Relaxed crystal structures

Sc3SbTe2 (P-3m1), relaxed in r2SCAN+rVV10:
{"group": "P-3m1", "cell": {"a": 4.145, "c": 10.16}, "sites": [["Sc", "1a", 0, 0, 0], ["Sc", "2d", "1/3", "2/3", 0.3413], ["Sb", "1b", 0, 0, 0.5], ["Te", "2d", "1/3", "2/3", 0.8325]]}

Ce3SbTe2 (Immm), relaxed in r2SCAN+rVV10:
{"group": "Immm", "cell": {"a": 4.547, "b": 6.424, "c": 13.635}, "sites": [["Ce", "2a", 0, 0, 0], ["Ce", "4i", 0, 0, 0.3374], ["Sb", "2d", 0.5, 0, 0.5], ["Te", "4j", 0.5, 0, 0.1678]]}

Ce3SbTe2 (P-3m1), relaxed in r2SCAN+rVV10:
{"group": "P-3m1", "cell": {"a": 4.551, "c": 11.074}, "sites": [["Ce", "1a", 0, 0, 0], ["Ce", "2d", "1/3", "2/3", 0.338], ["Sb", "1b", 0, 0, 0.5], ["Te", "2d", "1/3", "2/3", 0.8329]]}

BiSc3Te2 (P-3m1), relaxed in r2SCAN+rVV10:
{"group": "P-3m1", "cell": {"a": 4.176, "c": 10.207}, "sites": [["Sc", "1a", 0, 0, 0], ["Sc", "2d", "1/3", "2/3", 0.332], ["Bi", "1b", 0, 0, 0.5], ["Te", "2d", "1/3", "2/3", 0.8348]]}
